Relaxed structures from a DFT study of these cases:
- an O vacancy with added N near the interface of amorphous Al2O3 on amorphous InGa3Zn2O8
- an O vacancy near the interface of amorphous Al2O3 on amorphous InGa3Zn2O8

They can include metastable forms and reference structures, such as a clean host or a free molecule. Learned potentials proposed many of the starting structures, and made any amorphous part.

A periodic cell (Al52Ga30In10NO157Zn20, charge +4, net moment 1 μB), relaxed in HSE06:
270
Lattice="11 0 0 0 11 0 0 0 25.3497" pbc="T T T"
Ga 8.235 3.922 0.154
O 7.776 9.393 0.194
In 2.451 3.872 0.34
O 5.444 7.131 0.329
O 0.23 9.91 0.269
Zn 7.211 0.278 0.566
Zn 3.531 0.713 0.694
Ga 5.47 5.241 0.889
Ga 3.395 7.293 0.905
Ga 9.51 9.145 0.896
O 8.812 5.526 0.983
O 3.613 5.431 1.051
O 1.479 7.714 1.123
O 5.79 3.249 1.153
In 10.875 6.213 1.169
O 8.94 2.91 1.535
Zn 10.878 2.919 1.619
O 0.306 1.044 1.698
O 2.926 2.34 1.684
Zn 1.43 9.64 1.852
O 3.227 10.232 1.869
O 8.947 10.538 2.149
O 6.222 0.415 2.246
O 0.588 4.549 2.336
O 9.807 7.818 2.279
Ga 6.028 2.179 2.593
Zn 8.187 6.485 2.598
O 5.949 5.602 2.698
O 3.933 7.795 2.652
O 7.149 8.081 2.935
Ga 10.267 0.417 3.07
Zn 8.649 3.805 3.155
Ga 5.569 7.353 3.363
Ga 2.782 2.076 3.467
O 0.351 9.874 3.546
Ga 3.857 10.053 3.544
In 7.288 10.053 3.454
O 4.62 2.644 3.825
O 7.272 2.585 3.889
Zn 4.741 4.69 3.869
O 0.875 6.818 3.898
Ga 10.616 8.138 3.913
Ga 1.163 4.918 4.033
Zn 2.75 7.19 4.13
O 10.014 1.851 4.241
O 8.674 5.376 4.166
O 2.886 0.483 4.337
O 5.433 9.745 4.422
O 1.691 3.03 4.568
O 3.034 5.277 4.557
O 2.978 8.923 4.946
O 8.572 10.746 4.985
Ga 8.307 1.612 5.102
Zn 1.52 10.242 5.052
O 5.203 7.188 5.195
Ga 5.449 2.552 5.504
O 5.897 4.339 5.616
O 10.12 8.245 5.656
Zn 10.815 2.909 5.76
O 0.471 4.81 5.804
Ga 4.58 8.806 5.944
O 6.624 1.256 6.022
In 7.881 5.061 6.052
O 8.766 2.973 6.395
In 2.419 4.058 6.418
Zn 4.887 5.863 6.557
Zn 10.86 6.55 6.563
O 4.006 2.419 6.729
In 9.199 9.733 6.754
O 1.107 10.527 6.856
O 4.514 10.458 6.955
Zn 2.417 0.931 7.118
Ga 6.291 10.896 7.214
O 9.198 5.943 7.316
O 7.208 9.331 7.324
O 1.157 2.51 7.377
O 1.312 7.33 7.602
O 3.483 5.217 7.678
O 6.453 5.918 7.758
O 4.347 8.066 7.769
Ga 1.079 9.067 7.985
O 9.28 0.464 8.063
In 8.23 2.26 8.324
Ga 4.645 2.041 8.442
O 6.302 1.225 8.604
O 10.285 9.166 8.604
Zn 2.886 6.795 8.657
Ga 4.006 9.801 8.684
In 6.295 7.883 8.767
O 3.382 0.822 8.898
Zn 9.109 5.234 9.04
Ga 0.581 2.706 9.1
Ga 5.888 4.899 9.217
O 9.888 3.326 9.292
O 2.296 9.487 9.291
O 7.49 3.98 9.47
O 4.726 3.449 9.587
O 5.557 9.712 9.687
Ga 9.828 0.049 9.825
O 7.934 7.458 9.944
Ga 9.652 8.053 9.924
O 1.671 3.945 10.018
O 5.094 6.349 10.021
O 0.424 1.121 10.243
O 10.26 6.355 10.253
Zn 2.413 0.177 10.494
Zn 6.424 0.281 10.517
O 8.358 1.117 10.479
O 2.362 6.944 10.723
Ga 3.337 3.482 10.779
O 9.861 9.579 11.09
In 8.806 3.005 11.228
In 0.866 5.529 11.165
O 2.736 1.927 11.527
Zn 7.789 6.501 11.651
Ga 4.429 6.438 11.758
O 2.967 9.985 11.887
Ga 1 2.112 11.982
O 10.705 3.394 12.048
Ga 2.276 8.33 12.019
O 5.524 0.823 12.124
O 3.74 4.699 12.068
O 8.219 4.692 12.189
O 6.072 6.923 12.463
Ga 9.842 9.019 12.875
O 8.442 7.875 13.021
O 0.592 8.2 12.971
Zn 4.457 10.302 13.049
O 3.545 7.45 13.051
O 0.602 5.49 13.219
N 0.486 0.527 13.288
Ga 6.395 1.68 13.452
O 8.26 1.687 13.494
O 6.202 3.507 13.657
Ga 6.709 8.127 13.686
O 1.278 10.819 13.713
Zn 4.346 4.107 13.771
Al 7.816 4.269 13.831
O 1.109 2.467 13.859
Al 0.028 3.94 13.878
O 6.245 9.911 13.934
Al 0.687 6.917 14.239
O 9.692 10.002 14.451
O 9.406 3.939 14.621
Ga 9.213 0.819 14.841
O 7.437 5.67 14.838
O 3.412 9.341 14.776
Al 3.743 7.548 14.944
O 4.205 5.667 15.049
O 5.498 1.313 15.135
O 2.078 6.754 15.239
O 5.759 7.573 15.229
O 10.297 7.172 15.277
O 3.29 3.337 15.374
Al 6.246 10.746 15.506
O 0.863 4.191 15.598
Al 1.478 2.432 15.68
Al 5.831 5.773 15.74
Al 2.238 10.2 15.688
Al 2.544 5.058 15.771
Al 8.753 6.423 15.814
O 10.438 1.818 15.891
Al 9.981 8.886 15.901
O 7.893 0.192 16.043
O 2.288 0.905 15.95
Al 4.742 2.621 16.182
O 8.311 8.164 16.156
O 0.663 9.491 16.158
Al 9.667 3.415 16.406
O 5.78 4.066 16.493
O 5.63 9.666 16.696
Al 6.65 8.169 16.813
O 8.942 5.054 16.94
O 8.027 2.725 16.98
O 3.943 7.592 17.07
O 6.703 6.311 17.253
Al 7.286 4.294 17.411
O 2.82 10.089 17.44
O 2.559 5.171 17.538
Al 7.896 1.085 17.601
O 4.3 1.861 17.677
O 1.548 2.522 17.671
Al 4.276 9.189 17.698
Al 2.661 1.001 17.909
Al 1.059 9.48 17.939
O 10.333 3.393 18.152
Al 2.845 6.79 18.199
O 10.248 9.019 18.267
O 6.494 0.489 18.432
Al 1.22 4.242 18.354
O 1.439 7.828 18.353
O 0.945 0.178 18.525
O 9.396 0.735 18.454
Al 10.936 1.731 18.471
O 0.145 5.635 18.575
O 6.89 8.448 18.55
Al 9.494 4.951 18.964
Al 7.281 6.742 18.987
Al 10.754 7.324 19.024
O 7.551 4.609 19.116
O 9.016 6.739 19.081
Al 5.106 1.392 19.262
O 4.621 9.317 19.411
Al 9.492 10.216 19.389
O 3.357 0.774 19.646
Al 6.389 9.867 19.629
O 3.556 6.657 19.815
O 1.927 4.181 20.055
O 6.04 6.277 20.13
O 0.503 1.876 20.181
O 5.979 2.727 20.172
O 8.026 10.179 20.278
Al 1.026 0.146 20.452
Al 6.191 4.515 20.515
O 2.022 9.657 20.472
O 5.619 0.284 20.688
O 9.839 4.639 20.69
O 0.144 7.396 20.742
Al 3.747 10.265 20.743
O 10.484 10.331 20.786
Al 2.98 5.384 20.858
Al 4.995 7.499 20.919
Al 1.322 2.975 21.225
O 6.302 8.727 21.248
O 4.41 4.469 21.395
Al 6.639 1.607 21.506
Al 1.685 8.127 21.501
Al 0.095 5.746 21.594
O 3.619 8.439 21.771
O 8.28 2.321 21.908
O 1.884 6.262 21.921
Al 7.66 9.617 21.918
O 7.199 4.801 22.015
Al 8.857 4.138 22.085
O 1.034 0.395 22.243
O 2.686 2.387 22.219
O 0.522 3.995 22.381
O 3.874 10.911 22.523
Al 4.163 3.23 22.611
Al 10.644 10.2 22.589
O 5.114 6.7 22.74
O 9.129 9.048 22.717
O 7.128 0.133 22.794
O 5.602 2.235 22.844
O 9.823 5.925 22.85
O 0.833 8.834 23.009
Al 2.47 0.804 23.052
Al 6.537 5.827 23.299
Al 4.213 8.088 23.406
Al 8.638 1.626 23.516
Al 9.283 7.443 23.515
Al 5.398 10.954 23.456
O 10.007 0.531 23.879
O 9.271 3.559 23.864
O 7.561 7.159 23.887
Al 0.023 3.993 24.033
O 5.47 9.23 23.983
O 4.054 3.437 24.363
O 2.913 8.043 24.565
O 2.109 0.552 24.713
Al 5.704 2.602 24.745
O 6.551 4.64 24.684
Al 1.06 8.408 24.747
O 7.501 1.98 24.843
Al 6.602 8.242 24.946
O 5.189 0.832 24.991
O 0.564 2.631 25.032
O 0.89 5.175 24.983
O 10.268 7.733 24.96
Al 0.4 0.771 25.221

A periodic cell (Al52Ga30In10NO157Zn20, charge +3, net moment 2 μB), relaxed in HSE06:
270
Lattice="11 0 0 0 11 0 0 0 25.3497" pbc="T T T"
Ga 8.284 3.939 0.209
O 7.798 9.365 0.195
O 0.243 9.912 0.265
In 2.484 3.898 0.384
Zn 7.356 0.279 0.607
O 5.53 7.164 0.556
Zn 3.548 0.707 0.7
Ga 5.494 5.234 0.935
Ga 3.443 7.332 0.936
Ga 9.533 9.12 0.889
O 8.898 5.516 1.035
O 3.641 5.46 1.091
O 1.507 7.728 1.142
O 5.767 3.209 1.173
In 10.941 6.218 1.196
O 8.968 2.88 1.551
Zn 10.91 2.906 1.631
O 0.321 1.025 1.718
O 2.931 2.326 1.688
O 3.255 10.161 1.793
Zn 1.428 9.67 1.859
O 8.947 10.545 2.122
O 6.238 0.376 2.216
O 0.677 4.518 2.318
O 9.836 7.817 2.279
Ga 6.017 2.131 2.601
Zn 8.246 6.448 2.648
O 3.949 7.812 2.716
O 5.967 5.548 2.756
O 7.208 8.026 3.037
Ga 10.258 0.406 3.086
Zn 8.676 3.72 3.208
Ga 5.6 7.308 3.377
Ga 2.787 2.037 3.468
Ga 3.865 9.934 3.482
In 7.285 10.023 3.45
O 0.352 9.869 3.555
O 4.619 2.592 3.845
O 7.269 2.522 3.893
Zn 4.751 4.633 3.902
O 0.892 6.778 3.867
Ga 10.651 8.12 3.913
Ga 1.189 4.873 4.04
O 2.902 0.404 4.231
O 9.995 1.857 4.244
O 8.694 5.306 4.196
Zn 2.763 7.147 4.187
O 5.431 9.713 4.408
O 1.699 2.978 4.583
O 3.043 5.234 4.582
O 2.973 8.889 4.973
Zn 1.562 10.255 5.047
O 8.598 10.717 4.953
Ga 8.291 1.57 5.13
O 5.198 7.16 5.212
Ga 5.423 2.485 5.536
O 5.889 4.273 5.64
O 10.103 8.182 5.634
Zn 10.783 2.897 5.793
O 0.471 4.775 5.795
O 6.615 1.196 6.037
Ga 4.59 8.794 5.95
In 7.861 5.017 6.074
O 8.749 2.932 6.417
In 2.408 4.008 6.446
Zn 4.874 5.827 6.554
Zn 10.836 6.5 6.566
O 3.975 2.383 6.747
In 9.167 9.672 6.723
O 1.044 10.496 6.83
O 4.513 10.424 6.971
Zn 2.279 0.903 7.253
O 9.187 5.89 7.331
O 7.178 9.269 7.292
Ga 6.284 10.855 7.268
O 1.107 2.51 7.416
O 1.325 7.278 7.552
O 3.485 5.179 7.686
O 6.432 5.871 7.758
O 4.332 8.036 7.783
Ga 1.054 9.01 7.937
O 9.173 0.401 8.039
In 8.199 2.241 8.357
Ga 4.602 2.012 8.462
O 10.258 9.075 8.515
O 6.267 1.214 8.618
Zn 2.883 6.768 8.646
Ga 3.982 9.774 8.7
In 6.274 7.841 8.761
O 3.354 0.777 8.916
Zn 9.05 5.215 9.074
Ga 0.546 2.692 9.171
Ga 5.843 4.857 9.222
O 2.252 9.456 9.249
O 9.847 3.313 9.323
O 7.444 3.95 9.481
O 4.674 3.414 9.615
O 5.571 9.702 9.657
Ga 9.797 0.04 9.781
O 7.922 7.372 9.909
Ga 9.626 8.01 9.867
O 1.659 3.973 9.979
O 5.09 6.325 10.026
O 0.391 1.044 10.123
O 10.263 6.335 10.238
Zn 2.294 0.145 10.488
Zn 6.402 0.274 10.525
O 8.331 1.102 10.474
O 2.383 6.937 10.706
Ga 3.27 3.45 10.804
O 9.791 9.551 10.986
In 0.881 5.531 11.14
In 8.814 2.964 11.272
O 2.652 1.892 11.505
Zn 7.788 6.511 11.671
Ga 4.413 6.439 11.754
O 3.065 9.936 11.778
Ga 2.279 8.338 11.988
O 5.503 0.849 12.122
O 10.707 3.262 12.082
O 3.712 4.697 12.063
Ga 0.983 1.93 12.22
O 8.227 4.693 12.185
O 6.06 6.96 12.456
Ga 9.871 9.109 12.79
N 0.609 0.083 12.863
O 0.578 8.185 12.896
O 8.449 7.949 12.981
Zn 4.438 10.314 13.046
O 3.519 7.445 13.051
O 0.584 5.479 13.187
Ga 6.362 1.724 13.44
O 8.234 1.764 13.485
O 6.177 3.551 13.658
Ga 6.717 8.175 13.664
Zn 4.315 4.148 13.773
Al 7.814 4.278 13.827
O 1.333 10.751 13.779
O 1.183 2.579 13.917
Al 0.03 3.938 13.865
O 6.24 9.954 13.936
Al 0.669 6.923 14.178
O 9.643 10.063 14.385
O 9.407 3.981 14.62
Ga 9.209 0.874 14.815
O 7.439 5.695 14.826
O 3.409 9.372 14.779
Al 3.719 7.577 14.934
O 5.493 1.357 15.133
O 4.196 5.711 15.051
O 2.042 6.769 15.213
O 10.277 7.208 15.204
O 5.774 7.614 15.218
O 3.286 3.396 15.39
Al 6.244 10.791 15.504
Al 2.15 10.284 15.553
Al 1.456 2.465 15.686
O 0.8 4.229 15.67
Al 5.831 5.815 15.723
Al 2.511 5.082 15.758
Al 8.758 6.454 15.787
Al 9.948 8.928 15.774
O 10.432 1.853 15.874
O 7.896 0.247 16.031
O 2.3 0.962 15.976
O 8.317 8.199 16.145
O 0.594 9.549 16.126
Al 4.745 2.677 16.169
Al 9.718 3.483 16.399
O 5.794 4.11 16.484
O 5.631 9.708 16.702
Al 6.655 8.203 16.804
O 8.959 5.114 16.945
O 8.056 2.785 16.988
O 3.908 7.626 17.018
O 6.702 6.354 17.243
Al 7.299 4.346 17.404
O 2.775 10.123 17.389
O 2.537 5.2 17.518
Al 7.926 1.141 17.588
Al 4.224 9.229 17.627
O 4.318 1.913 17.661
O 1.542 2.55 17.69
Al 2.662 1.03 17.869
Al 1.013 9.536 17.881
Al 2.776 6.833 18.118
O 10.347 3.442 18.168
Al 1.204 4.279 18.347
O 1.412 7.896 18.32
O 10.245 9.072 18.331
O 6.519 0.529 18.415
O 9.405 0.793 18.476
Al 10.954 1.775 18.504
O 6.883 8.476 18.548
O 0.943 0.203 18.552
O 0.152 5.695 18.591
Al 9.504 5.007 18.966
Al 7.28 6.757 18.992
Al 10.747 7.392 19.042
O 7.532 4.69 19.115
O 9.014 6.785 19.11
Al 5.131 1.467 19.231
O 4.599 9.281 19.388
Al 9.507 10.275 19.418
O 3.372 0.826 19.598
Al 6.417 9.932 19.589
O 3.513 6.7 19.71
O 1.933 4.216 20.044
O 5.991 6.347 20.126
O 0.527 1.903 20.206
O 6.008 2.76 20.181
O 8.028 10.224 20.289
Al 1.042 0.167 20.476
Al 6.167 4.573 20.54
O 2.098 9.715 20.549
O 5.577 0.31 20.631
Al 4.899 7.72 20.551
O 9.848 4.663 20.684
Al 3.795 10.409 20.713
Al 2.995 5.44 20.815
O 0.169 7.439 20.754
O 10.499 10.362 20.817
Al 1.363 3.006 21.229
O 6.267 8.761 21.203
O 4.408 4.512 21.353
Al 1.72 8.15 21.523
Al 6.624 1.624 21.553
Al 0.111 5.769 21.584
O 3.657 8.29 21.77
O 8.295 2.328 21.939
O 1.89 6.265 21.905
Al 7.633 9.617 21.911
O 7.218 4.834 22.019
Al 8.875 4.166 22.083
O 2.733 2.419 22.224
O 1.049 0.435 22.267
O 0.528 4.003 22.382
O 3.893 10.905 22.514
Al 4.181 3.326 22.642
Al 10.656 10.221 22.611
O 9.116 9.062 22.718
O 7.023 0.107 22.754
O 9.835 5.937 22.841
O 5.643 2.372 22.852
O 0.853 8.855 23.022
Al 2.502 0.831 23.061
O 5.049 6.451 23.171
Al 6.586 5.774 23.384
Al 4.231 7.938 23.399
Al 9.299 7.455 23.521
Al 5.38 10.837 23.506
Al 8.719 1.722 23.561
O 10.021 0.547 23.898
O 9.299 3.574 23.884
O 7.597 7.134 23.928
Al 0.064 3.998 24.042
O 5.466 9.13 23.989
O 4.066 3.459 24.398
O 2.935 8.041 24.58
O 2.126 0.562 24.715
Al 5.718 2.576 24.752
O 6.643 4.613 24.778
Al 1.097 8.413 24.758
O 7.527 1.943 24.856
O 5.168 0.824 24.953
O 0.569 2.63 25.045
O 0.928 5.181 24.986
O 10.304 7.729 24.957
Al 6.612 8.197 24.985
Al 0.423 0.773 25.232

A periodic cell (Al52Ga30In10NO157Zn20, charge +2, net moment 1 μB), relaxed in HSE06:
270
Lattice="11 0 0 0 11 0 0 0 25.3497" pbc="T T T"
Ga 8.285 3.936 0.203
O 7.823 9.355 0.191
O 0.267 9.902 0.259
In 2.487 3.896 0.395
O 5.516 7.176 0.533
Zn 7.438 0.278 0.598
Zn 3.558 0.682 0.702
Ga 5.502 5.243 0.913
Ga 3.456 7.345 0.945
Ga 9.562 9.101 0.889
O 8.93 5.502 1.025
O 3.653 5.463 1.092
O 1.523 7.721 1.145
O 5.79 3.209 1.154
In 10.974 6.202 1.211
O 8.97 2.871 1.541
O 0.349 1 1.729
O 2.97 2.315 1.669
Zn 10.913 2.876 1.659
O 3.308 10.079 1.719
Zn 1.456 9.684 1.86
O 8.996 10.538 2.098
O 6.284 0.357 2.176
O 0.727 4.487 2.303
O 9.881 7.808 2.287
Ga 6.063 2.109 2.562
Zn 8.289 6.452 2.636
O 6.011 5.552 2.718
O 3.976 7.798 2.739
O 7.235 8.023 2.974
Ga 10.308 0.354 3.117
Zn 8.683 3.734 3.19
Ga 2.862 2.012 3.45
Ga 5.644 7.301 3.377
Ga 3.906 9.85 3.426
In 7.327 10.012 3.419
O 0.43 9.851 3.582
O 4.686 2.569 3.812
Zn 4.8 4.607 3.847
O 0.956 6.75 3.847
O 7.321 2.485 3.859
Ga 10.729 8.103 3.911
Ga 1.269 4.841 4.021
O 2.957 0.343 4.114
O 10.069 1.844 4.234
O 8.755 5.313 4.172
Zn 2.809 7.129 4.252
O 5.479 9.677 4.364
O 3.11 5.208 4.548
O 1.769 2.941 4.557
O 8.697 10.685 4.877
O 3.028 8.881 5.009
Ga 8.373 1.544 5.092
Zn 1.687 10.328 5.107
O 5.269 7.153 5.21
Ga 5.561 2.491 5.483
O 6.001 4.29 5.526
O 10.107 8.095 5.603
Zn 10.827 2.898 5.794
O 0.553 4.736 5.765
Ga 4.669 8.79 5.95
O 6.715 1.152 5.973
In 7.924 5.038 6.059
O 8.799 2.941 6.362
In 2.503 3.887 6.416
Zn 4.958 5.763 6.499
Zn 10.891 6.434 6.525
O 4.154 2.47 6.687
In 9.257 9.64 6.668
O 0.843 10.38 6.779
O 4.633 10.403 6.965
Ga 6.396 10.84 7.236
O 9.255 5.861 7.324
O 7.263 9.235 7.303
O 1.107 2.54 7.45
O 1.392 7.211 7.486
O 3.566 5.126 7.616
O 6.49 5.795 7.735
Zn 1.715 0.707 7.841
O 4.411 8.025 7.789
O 9.14 0.389 7.93
Ga 1.051 8.899 7.915
In 8.248 2.267 8.284
Ga 4.592 1.995 8.391
O 6.302 1.237 8.543
O 10.275 9.061 8.524
Zn 2.977 6.704 8.56
Ga 4.048 9.771 8.669
In 6.336 7.787 8.779
O 3.375 0.772 8.925
Zn 9.079 5.331 9.114
O 2.265 9.549 9.119
Ga 0.541 2.816 9.223
Ga 5.841 4.792 9.208
O 9.84 3.389 9.281
O 7.446 3.895 9.494
Ga 9.851 0.001 9.638
O 4.643 3.367 9.615
O 0.496 0.952 9.736
O 5.618 9.706 9.701
O 8.023 7.233 9.88
Ga 9.674 8.019 9.929
O 1.657 4.016 10.051
O 5.318 6.29 10.064
O 10.444 6.398 10.217
Zn 6.58 0.325 10.356
O 8.433 1.117 10.382
Zn 2.338 0.111 10.531
O 2.732 6.883 10.5
Ga 3.25 3.423 10.839
O 9.749 9.598 10.935
In 1.154 5.798 11.121
In 8.724 3.039 11.154
O 2.582 1.863 11.556
Ga 4.275 6.592 11.63
Zn 7.696 6.567 11.728
O 3.206 9.949 11.81
O 5.718 1.06 11.941
O 10.604 3.011 12.026
O 3.653 4.743 12.04
O 8.251 4.729 12.222
Ga 0.974 1.788 12.424
O 5.961 7.186 12.38
Zn 4.821 10.47 12.529
Ga 9.973 9.343 12.78
N 0.425 10.988 12.835
O 8.458 8.106 12.956
O 0.575 8.219 13.048
Ga 2.363 8.89 13.007
O 0.494 5.472 13.093
O 3.41 7.36 13.145
Ga 6.303 1.858 13.452
O 8.156 1.991 13.636
Al 10.836 3.917 13.557
O 6.093 3.664 13.652
Ga 6.715 8.255 13.654
O 1.373 10.674 13.72
Zn 4.223 4.262 13.765
Al 7.817 4.214 13.85
O 6.166 10.039 13.894
O 1.094 2.75 13.986
Al 0.576 6.844 14.197
O 9.518 10.155 14.432
O 9.458 4.069 14.634
O 7.423 5.67 14.824
O 3.049 9.179 14.797
Ga 9.127 0.95 14.886
Al 3.645 7.456 15.021
O 5.406 1.411 15.088
O 4.173 5.689 15.158
O 1.942 6.621 15.245
O 10.204 7.194 15.225
O 5.748 7.623 15.198
O 3.217 3.406 15.411
Al 1.94 10.328 15.533
Al 6.15 10.85 15.484
Al 5.837 5.797 15.722
Al 9.849 8.934 15.708
Al 1.317 2.465 15.751
Al 8.694 6.456 15.819
O 10.412 1.871 15.898
Al 2.452 5.017 15.869
O 7.789 0.286 16.045
O 2.203 0.978 15.983
O 0.74 4.19 16.093
O 8.249 8.22 16.138
Al 4.679 2.705 16.177
O 0.439 9.585 16.181
Al 9.823 3.566 16.418
O 5.786 4.091 16.506
O 5.523 9.73 16.65
Al 6.582 8.227 16.78
O 8.078 2.778 16.974
O 8.935 5.121 16.971
O 3.856 7.638 17.023
O 6.687 6.372 17.229
Al 7.303 4.302 17.407
O 2.692 10.13 17.372
Al 7.89 1.154 17.61
O 2.586 5.191 17.611
Al 4.147 9.252 17.634
O 4.275 1.888 17.652
O 1.499 2.487 17.796
Al 2.608 1.011 17.889
Al 0.933 9.527 17.913
O 10.293 3.429 18.247
Al 2.748 6.839 18.155
Al 1.136 4.278 18.265
O 1.379 7.894 18.33
O 6.479 0.524 18.423
O 10.209 9.052 18.432
O 9.363 0.787 18.503
O 6.828 8.497 18.523
O 0.882 0.175 18.618
Al 10.914 1.774 18.583
O 0.106 5.703 18.587
Al 9.471 5.002 18.996
Al 7.242 6.775 18.972
O 7.502 4.669 19.116
O 8.967 6.779 19.148
Al 10.707 7.383 19.072
Al 5.088 1.454 19.234
O 4.559 9.281 19.386
Al 9.48 10.281 19.46
O 3.347 0.801 19.606
Al 6.382 9.934 19.593
O 3.483 6.725 19.745
O 1.873 4.231 20.039
O 5.963 6.344 20.106
O 5.98 2.747 20.176
O 0.477 1.88 20.283
O 7.989 10.222 20.3
Al 1.001 0.148 20.521
Al 6.149 4.567 20.523
O 5.549 0.301 20.641
Al 4.877 7.71 20.566
O 2.06 9.699 20.571
O 9.83 4.663 20.71
Al 3.76 10.384 20.733
Al 2.961 5.426 20.804
O 0.153 7.415 20.778
O 10.448 10.373 20.875
Al 1.348 3.019 21.226
O 6.248 8.748 21.199
O 4.384 4.504 21.336
Al 6.605 1.615 21.546
Al 1.703 8.134 21.539
Al 0.107 5.752 21.606
O 3.648 8.321 21.78
O 8.277 2.323 21.935
O 1.89 6.262 21.925
Al 7.612 9.605 21.919
O 7.199 4.832 22.008
Al 8.853 4.158 22.091
O 2.717 2.416 22.221
O 1.041 0.398 22.313
O 0.531 4.006 22.398
O 3.88 10.906 22.526
Al 4.167 3.326 22.634
O 9.092 9.05 22.738
Al 10.636 10.204 22.652
O 7.012 0.105 22.754
O 5.632 2.374 22.844
O 9.832 5.926 22.868
O 0.832 8.828 23.036
Al 2.495 0.837 23.073
O 5.048 6.463 23.13
Al 6.579 5.782 23.37
Al 4.233 7.946 23.401
Al 9.297 7.446 23.538
Al 5.371 10.842 23.507
Al 8.712 1.716 23.553
O 10.002 0.536 23.922
O 9.293 3.562 23.877
O 7.59 7.131 23.932
O 5.475 9.135 23.985
Al 0.057 3.997 24.053
O 4.065 3.473 24.39
O 2.94 8.037 24.578
O 2.129 0.58 24.729
Al 5.709 2.571 24.743
O 7.523 1.94 24.846
O 6.649 4.627 24.767
Al 1.107 8.399 24.767
O 5.155 0.833 24.941
O 0.939 5.177 24.984
O 10.308 7.718 24.97
Al 6.618 8.207 24.986
O 0.551 2.626 25.058
Al 0.427 0.77 25.243
